Relaxed crystal structures

LiCaNi2P2 (P-3m1), relaxed in r2SCAN:
{"group": "P-3m1", "cell": {"a": 3.887, "c": 6.547}, "sites": [["Li", "1a", 0, 0, 0], ["Ca", "1b", 0, 0, 0.5], ["Ni", "2d", "1/3", "2/3", 0.1487], ["P", "2d", "1/3", "2/3", 0.7951]]}

LiCdP (P-3m1), relaxed in r2SCAN:
{"group": "P-3m1", "cell": {"a": 4.354, "c": 6.88}, "sites": [["Li", "1a", 0, 0, 0], ["Li", "1b", 0, 0, 0.5], ["Cd", "2d", "1/3", "2/3", 0.2426], ["P", "2d", "1/3", "2/3", 0.749]]}

LiPdP (P-3m1), relaxed in r2SCAN:
{"group": "P-3m1", "cell": {"a": 4.186, "c": 5.47}, "sites": [["Li", "1a", 0, 0, 0], ["Li", "1b", 0, 0, 0.5], ["Pd", "2d", "1/3", "2/3", 0.2286], ["P", "2d", "1/3", "2/3", 0.7603]]}

CaPd3P2 (P-3m1), relaxed in r2SCAN:
{"group": "P-3m1", "cell": {"a": 4.014, "c": 7.367}, "sites": [["Pd", "1a", 0, 0, 0], ["Ca", "1b", 0, 0, 0.5], ["Pd", "2d", "1/3", "2/3", 0.1984], ["P", "2d", "1/3", "2/3", 0.7684]]}

CaNi3P2 (P-3m1), relaxed in r2SCAN:
{"group": "P-3m1", "cell": {"a": 3.84, "c": 6.555}, "sites": [["Ni", "1a", 0, 0, 0], ["Ca", "1b", 0, 0, 0.5], ["Ni", "2d", "1/3", "2/3", 0.1563], ["P", "2d", "1/3", "2/3", 0.7983]]}

LiZr2P2N (P-3m1), relaxed in r2SCAN:
{"group": "P-3m1", "cell": {"a": 3.496, "c": 9.179}, "sites": [["N", "1a", 0, 0, 0], ["Li", "1b", 0, 0, 0.5], ["Zr", "2d", "1/3", "2/3", 0.1432], ["P", "2d", "1/3", "2/3", 0.684]]}

Li3SnP2 (P-3m1), relaxed in r2SCAN:
{"group": "P-3m1", "cell": {"a": 4.129, "c": 6.55}, "sites": [["Li", "1a", 0, 0, 0], ["Sn", "1b", 0, 0, 0.5], ["Li", "2d", "1/3", "2/3", 0.1566], ["P", "2d", "1/3", "2/3", 0.7617]]}

CaMnNi2P2 (P-3m1), relaxed in r2SCAN:
{"group": "P-3m1", "cell": {"a": 3.898, "c": 6.724}, "sites": [["Mn", "1a", 0, 0, 0], ["Ca", "1b", 0, 0, 0.5], ["Ni", "2d", "1/3", "2/3", 0.1611], ["P", "2d", "1/3", "2/3", 0.7875]]}

CaMnNi2P2 (P-3m1), relaxed in PBEsol:
{"group": "P-3m1", "cell": {"a": 3.858, "c": 6.596}, "sites": [["Mn", "1a", 0, 0, 0], ["Ca", "1b", 0, 0, 0.5], ["Ni", "2d", "1/3", "2/3", 0.1651], ["P", "2d", "1/3", "2/3", 0.7921]]}

NaMnNi2P2 (P-3m1), relaxed in r2SCAN:
{"group": "P-3m1", "cell": {"a": 3.883, "c": 6.841}, "sites": [["Mn", "1a", 0, 0, 0], ["Na", "1b", 0, 0, 0.5], ["Ni", "2d", "1/3", "2/3", 0.1559], ["P", "2d", "1/3", "2/3", 0.8021]]}

KMnNi2P2 (P-3m1), relaxed in r2SCAN:
{"group": "P-3m1", "cell": {"a": 3.907, "c": 7.593}, "sites": [["Mn", "1a", 0, 0, 0], ["K", "1b", 0, 0, 0.5], ["Ni", "2d", "1/3", "2/3", 0.1385], ["P", "2d", "1/3", "2/3", 0.8224]]}

KNi3P2 (P-3m1), relaxed in r2SCAN:
{"group": "P-3m1", "cell": {"a": 3.826, "c": 7.53}, "sites": [["Ni", "1a", 0, 0, 0], ["K", "1b", 0, 0, 0.5], ["Ni", "2d", "1/3", "2/3", 0.135], ["P", "2d", "1/3", "2/3", 0.8277]]}

KNi3P2 (P-3m1), relaxed in LDA:
{"group": "P-3m1", "cell": {"a": 3.77, "c": 7.342}, "sites": [["Ni", "1a", 0, 0, 0], ["K", "1b", 0, 0, 0.5], ["Ni", "2d", "1/3", "2/3", 0.1391], ["P", "2d", "1/3", "2/3", 0.8255]]}

KNi3P2 (C2/m), relaxed in r2SCAN:
{"group": "C2/m", "cell": {"a": 14.153, "b": 3.643, "c": 8.199, "beta": 112.11}, "sites": [["K", "4i", 0.3548, 0, 0.9471], ["Ni", "4i", 0.8156, 0, 0.5538], ["Ni", "4i", 0.452, 0, 0.6077], ["Ni", "4i", 0.0862, 0, 0.6345], ["P", "4i", 0.9742, 0, 0.7591], ["P", "4i", 0.3167, 0, 0.3633]]}

KNi3P2 (P63/mmc), relaxed in r2SCAN:
{"group": "P6_3/mmc", "cell": {"a": 3.822, "c": 15.09}, "sites": [["Ni", "2a", 0, 0, 0], ["K", "2b", 0, 0, 0.25], ["Ni", "4f", "1/3", "2/3", 0.0676], ["P", "4f", "1/3", "2/3", 0.9137]]}
